Relaxed structures: P21/m ZrS3(001) on P21/m HfS3(001)

1 cell of ZrS3(001) on 1 of HfS3(001), with [010] along [010]; the film is strained by −0.9% and −1.3% in the plane and +0.9% along its normal. The learned potential PET-MAD placed the film on the substrate, for up to three pairs of terminations. DFT then relaxed up to 6 Å on each side of the interface, with the rest of the substrate held and the rest of the film rigid, and the same atoms of each slab alone.

The interface (6 Hf, 36 S and 6 Zr atoms), relaxed in r2SCAN+rVV10:
48
Lattice="3.5909 0 0 0 5.0957 0 0 0 64" pbc="T T F"
S 0.893 1.917 6.635
S 0.899 4.937 6.625
Hf 2.691 0.877 8.184
S 2.692 3.425 9.085
S 0.897 0.874 10.032
Hf 0.898 3.424 10.93
S 2.693 2.38 12.475
S 2.693 4.452 12.49
S 0.898 1.025 15.533
S 0.898 3.098 15.548
Hf 2.693 2.054 17.093
S 2.693 4.603 17.995
S 0.898 2.053 18.947
Hf 0.898 4.602 19.848
S 2.693 0.535 21.409
S 2.693 3.558 21.394
S 0.898 2.203 24.451
S 0.898 4.276 24.467
Hf 2.693 3.232 26.012
S 2.694 0.685 26.914
S 0.898 3.23 27.867
Hf 0.899 0.683 28.77
S 2.693 1.709 30.338
S 2.696 4.724 30.307
S 0.904 3.299 33.34
S 0.902 0.275 33.372
Zr 2.699 4.32 34.936
S 2.699 1.772 35.842
S 0.904 4.319 36.821
Zr 0.903 1.771 37.726
S 2.704 0.741 39.31
S 2.694 2.807 39.309
S 0.902 1.414 42.389
S 0.905 4.443 42.373
Zr 2.699 0.376 43.965
S 2.699 2.925 44.872
S 0.903 0.378 45.849
Zr 0.903 2.926 46.757
S 2.704 1.895 48.341
S 2.694 3.962 48.339
S 0.905 0.502 51.404
S 0.902 2.568 51.419
Zr 2.699 1.531 52.995
S 2.699 4.078 53.911
S 0.903 1.532 54.871
Zr 0.902 4.081 55.791
S 2.693 0.018 57.376
S 2.701 3.05 57.382

The strained slab of P21/m ZrS3(001) alone (18 S and 6 Zr atoms), relaxed in r2SCAN+rVV10:
24
Lattice="3.5909 0 0 0 5.0957 0 0 0 38.4" pbc="T T F"
S 0.902 0.256 7.193
S 0.905 3.28 7.19
Zr 2.699 4.315 8.773
S 2.7 1.767 9.682
S 0.904 4.315 10.657
Zr 0.905 1.767 11.565
S 2.705 0.736 13.15
S 2.695 2.802 13.148
S 0.903 1.409 16.228
S 0.907 4.439 16.212
Zr 2.7 0.372 17.804
S 2.7 2.921 18.711
S 0.905 0.373 19.688
Zr 0.905 2.922 20.595
S 2.705 1.891 22.18
S 2.695 3.957 22.178
S 0.907 0.498 25.243
S 0.903 2.564 25.259
Zr 2.7 1.527 26.835
S 2.7 4.074 27.75
S 0.904 1.528 28.71
Zr 0.904 4.077 29.63
S 2.695 0.014 31.215
S 2.702 3.045 31.221
